Relaxed structures: Fm-3m KCl(100) on R-3m NaLuS2(10-14)

8 cells of KCl(100) on 5 of NaLuS2(10-14), with [011] along [3-2-1-1]; the film is strained by +0.3% and −2.1% in the plane and +0.5% along its normal. The learned potential PET-MAD placed the film on the substrate, for up to three pairs of terminations. DFT then relaxed up to 6 Å on each side of the interface, with the rest of the substrate held and the rest of the film rigid, and the same atoms of each slab alone.

The interface (48 Cl, 48 K, 35 Lu, 35 Na and 70 S atoms), relaxed in r2SCAN+rVV10:
236
Lattice="3.8648 7.9165 0 -15.4593 7.9165 0 0 0 50.4" pbc="T T F"
S -9.658 6.633 7.347
S -5.793 6.633 7.347
S -1.929 6.633 7.347
S 1.936 6.633 7.347
S -9.658 14.549 7.347
Na -7.725 4.527 7.464
Na -3.861 4.527 7.464
Na 0.004 4.527 7.464
Na -11.59 12.443 7.464
Na -7.726 12.443 7.464
S -1.93 2.329 7.575
S -13.524 10.246 7.575
S -9.66 10.246 7.575
S -5.795 10.246 7.575
S -1.93 10.246 7.575
Lu 0.002 0.44 7.675
Lu -11.592 8.357 7.675
Lu -7.728 8.357 7.675
Lu -3.863 8.357 7.675
Lu 0.002 8.357 7.675
S 0.001 0.579 10.244
Lu -1.932 2.466 10.248
Na -9.662 6.378 10.228
Na -5.797 6.378 10.228
Na -1.932 6.378 10.228
Na 1.932 6.378 10.228
S -11.593 8.496 10.244
S -7.728 8.496 10.244
S -3.863 8.496 10.244
S 0.001 8.496 10.244
Lu -13.526 10.383 10.248
Lu -9.661 10.383 10.248
Lu -5.797 10.383 10.248
Lu -1.932 10.383 10.248
Na -9.662 14.295 10.228
S -7.729 4.301 10.344
S -3.864 4.301 10.344
S 0.001 4.301 10.344
S -11.594 12.217 10.344
S -7.729 12.217 10.344
S -1.932 2.478 12.942
S -13.527 10.394 12.942
S -9.662 10.394 12.942
S -5.797 10.394 12.942
S -1.932 10.394 12.942
Na 0 0.369 13.031
Lu -7.73 4.328 13.031
Lu -3.865 4.328 13.031
Lu 0 4.328 13.031
Na -11.595 8.286 13.031
Na -7.73 8.286 13.031
Na -3.865 8.286 13.031
Na 0 8.286 13.031
Lu -11.594 12.244 13.031
Lu -7.73 12.244 13.031
S -9.662 6.177 13.119
S -5.797 6.177 13.119
S -1.932 6.177 13.119
S 1.932 6.177 13.119
S -9.662 14.094 13.119
S -7.73 4.365 15.707
S -3.865 4.365 15.707
S 0 4.365 15.707
S -11.594 12.281 15.707
S -7.73 12.281 15.707
Na -1.932 2.256 15.795
Lu -9.662 6.214 15.795
Lu -5.797 6.214 15.795
Lu -1.932 6.214 15.795
Lu 1.932 6.214 15.795
Na -13.527 10.173 15.795
Na -9.662 10.173 15.795
Na -5.797 10.173 15.795
Na -1.932 10.173 15.795
Lu -9.662 14.131 15.795
S 0 0.148 15.884
S -11.595 8.064 15.884
S -7.73 8.064 15.884
S -3.865 8.064 15.884
S 0 8.064 15.884
S -9.662 6.252 18.472
S -5.797 6.252 18.472
S -1.932 6.252 18.472
S 1.932 6.251 18.472
S -9.662 14.168 18.472
Lu 0 0.185 18.56
S -1.932 2.034 18.648
Na -7.73 4.143 18.56
Na -3.865 4.143 18.56
Na 0 4.143 18.56
Lu -11.595 8.101 18.56
Lu -7.73 8.101 18.56
Lu -3.865 8.101 18.56
Lu 0 8.101 18.56
S -13.527 9.951 18.648
S -9.662 9.951 18.648
S -5.797 9.951 18.648
S -1.932 9.951 18.648
Na -11.594 12.059 18.56
Na -7.73 12.059 18.56
S -0.025 0.214 21.225
S -11.586 8.135 21.242
S -7.727 8.127 21.24
S -0.013 8.145 21.238
S -3.842 8.155 21.226
Na -9.687 6.063 21.349
Lu -13.542 9.95 21.342
Lu -9.66 9.937 21.32
Lu -5.797 9.954 21.315
Lu -1.903 10.008 21.344
S -11.585 11.823 21.314
S -7.736 11.834 21.329
S -3.877 11.861 21.312
Na -9.656 13.983 21.327
Lu -1.953 2.083 21.361
Na -5.762 6.048 21.359
Na -1.905 6.005 21.384
Na 1.887 6.008 21.375
S -3.86 3.941 21.459
S 0.001 3.875 21.472
Lu -7.762 4.074 23.844
Lu -11.555 11.957 23.843
Lu -7.742 11.973 23.877
S -2.018 2.09 24.049
Na -0.014 7.844 24.04
Na -3.772 7.908 23.977
Na 3.786 7.852 23.959
S -13.442 10.022 24.005
S -9.621 10.094 24.039
S -5.799 10.093 23.962
S -1.983 10.149 24.042
Na -7.734 7.86 24.135
Lu 0.022 3.886 24.156
Lu -3.875 4.097 24.16
S -5.835 5.831 24.224
S -1.851 5.768 24.245
S -9.668 13.739 24.162
S 1.952 5.676 24.283
S -9.701 5.78 24.273
Na -11.574 7.958 24.338
Cl -0.018 3.078 26.84
Cl -3.842 4.443 26.947
K -2.809 1.65 27.322
K -14.402 7.472 27.284
K -4.878 7.687 27.318
Cl -11.617 8.636 27.304
K -10.577 5.701 27.449
K -0.997 5.889 27.377
K -8.706 9.632 27.42
K -12.589 11.697 27.443
K -6.761 3.726 27.463
Cl -7.712 6.739 27.531
Cl -1.961 8.707 27.515
Cl -5.79 10.682 27.535
Cl -9.636 12.485 27.576
Cl 1.988 6.762 27.683
Cl -2.87 1.783 30.503
K 0.011 2.738 30.513
K -3.856 4.703 30.514
Cl -0.974 5.675 30.52
Cl -4.798 7.638 30.496
Cl -14.475 7.718 30.48
K -11.571 8.662 30.495
Cl -12.579 11.623 30.545
Cl -6.73 3.731 30.56
Cl -10.621 5.708 30.579
K -7.723 6.702 30.57
K 1.946 6.704 30.626
K -1.913 8.673 30.551
Cl -8.693 9.655 30.571
K -5.787 10.64 30.557
K -9.653 12.623 30.582
K -2.887 1.741 33.666
Cl 0.011 2.73 33.666
K -6.752 3.72 33.666
Cl -3.854 4.709 33.666
K -10.617 5.699 33.666
K -0.955 5.699 33.666
Cl -7.718 6.688 33.666
Cl 1.944 6.688 33.666
K -14.482 7.678 33.666
K -4.82 7.678 33.666
Cl -11.583 8.668 33.666
Cl -1.921 8.668 33.666
K -8.685 9.657 33.666
Cl -5.786 10.647 33.666
K -12.549 11.636 33.666
Cl -9.651 12.626 33.666
Cl -2.887 1.741 36.801
K 0.011 2.73 36.801
Cl -6.752 3.72 36.801
K -3.854 4.709 36.801
Cl -10.617 5.699 36.801
Cl -0.955 5.699 36.801
K -7.718 6.688 36.801
K 1.944 6.688 36.801
Cl -14.482 7.678 36.801
Cl -4.82 7.678 36.801
K -11.583 8.668 36.801
K -1.921 8.668 36.801
Cl -8.685 9.657 36.801
K -5.786 10.647 36.801
Cl -12.549 11.636 36.801
K -9.651 12.626 36.801
K -2.881 1.747 39.931
Cl 0.016 2.736 39.932
K -6.746 3.727 39.931
Cl -3.849 4.715 39.932
K -10.611 5.706 39.931
K -0.949 5.706 39.931
Cl -7.714 6.695 39.932
Cl 1.948 6.695 39.932
K -14.476 7.685 39.931
K -4.813 7.685 39.931
Cl -11.579 8.674 39.932
Cl -1.917 8.674 39.932
K -8.678 9.664 39.931
Cl -5.782 10.653 39.932
K -12.543 11.643 39.931
Cl -9.646 12.632 39.932
K 0.01 2.736 43.031
K -3.855 4.715 43.031
K -7.72 6.694 43.031
K 1.943 6.694 43.031
K -11.584 8.673 43.031
K -1.922 8.673 43.031
K -5.787 10.652 43.031
K -9.652 12.632 43.031
Cl -2.889 1.747 43.056
Cl -6.754 3.726 43.056
Cl -10.618 5.705 43.056
Cl -0.956 5.705 43.056
Cl -14.483 7.684 43.056
Cl -4.821 7.684 43.056
Cl -8.686 9.664 43.056
Cl -12.551 11.643 43.056

The strained slab of Fm-3m KCl(100) alone (48 Cl and 48 K atoms), relaxed in r2SCAN+rVV10:
96
Lattice="3.8648 7.9165 0 -15.4593 7.9165 0 0 0 28.8" pbc="T T F"
K -2.886 1.746 6.603
Cl 0.015 2.739 6.584
K -6.742 3.729 6.605
Cl -3.845 4.72 6.578
K -10.612 5.71 6.6
K -0.944 5.705 6.609
Cl -7.714 6.699 6.582
Cl 1.951 6.696 6.58
K -14.475 7.686 6.618
K -4.813 7.684 6.607
Cl -11.578 8.679 6.582
Cl -1.918 8.673 6.581
K -8.675 9.668 6.607
Cl -5.778 10.657 6.579
K -12.544 11.644 6.602
Cl -9.645 12.633 6.584
Cl -2.89 1.742 9.704
K 0.009 2.729 9.708
Cl -6.752 3.72 9.706
K -3.852 4.712 9.7
Cl -10.62 5.699 9.702
Cl -0.955 5.7 9.707
K -7.72 6.692 9.701
K 1.946 6.685 9.701
Cl -14.482 7.678 9.708
Cl -4.823 7.68 9.706
K -11.583 8.669 9.701
K -1.921 8.667 9.703
Cl -8.686 9.658 9.709
K -5.788 10.646 9.701
Cl -12.551 11.635 9.703
K -9.649 12.622 9.706
K -2.89 1.734 12.832
Cl 0.009 2.724 12.832
K -6.755 3.714 12.832
Cl -3.856 4.703 12.832
K -10.62 5.693 12.832
K -0.958 5.693 12.832
Cl -7.721 6.682 12.832
Cl 1.941 6.682 12.832
K -14.485 7.672 12.832
K -4.823 7.672 12.832
Cl -11.586 8.662 12.832
Cl -1.924 8.662 12.832
K -8.687 9.651 12.832
Cl -5.789 10.641 12.832
K -12.552 11.63 12.832
Cl -9.654 12.62 12.832
Cl -2.89 1.734 15.967
K 0.009 2.724 15.967
Cl -6.755 3.714 15.967
K -3.856 4.703 15.967
Cl -10.62 5.693 15.967
Cl -0.958 5.693 15.967
K -7.721 6.682 15.967
K 1.941 6.682 15.967
Cl -14.485 7.672 15.967
Cl -4.823 7.672 15.967
K -11.586 8.662 15.967
K -1.924 8.662 15.967
Cl -8.687 9.651 15.967
K -5.789 10.641 15.967
Cl -12.552 11.63 15.967
K -9.654 12.62 15.967
K -2.884 1.741 19.096
Cl 0.013 2.73 19.097
K -6.748 3.72 19.096
Cl -3.852 4.709 19.097
K -10.613 5.7 19.096
K -0.951 5.7 19.096
Cl -7.717 6.689 19.097
Cl 1.946 6.689 19.097
K -14.478 7.679 19.096
K -4.816 7.679 19.096
Cl -11.581 8.668 19.097
Cl -1.919 8.668 19.097
K -8.681 9.658 19.096
Cl -5.784 10.647 19.097
K -12.546 11.637 19.096
Cl -9.649 12.626 19.097
Cl -2.892 1.741 22.222
K 0.007 2.73 22.197
Cl -6.756 3.72 22.222
K -3.857 4.709 22.197
Cl -10.621 5.699 22.222
Cl -0.959 5.699 22.222
K -7.722 6.688 22.197
K 1.94 6.688 22.197
Cl -14.486 7.678 22.222
Cl -4.824 7.678 22.222
K -11.587 8.667 22.197
K -1.925 8.667 22.197
Cl -8.689 9.658 22.222
K -5.79 10.646 22.197
Cl -12.554 11.637 22.222
K -9.655 12.626 22.197
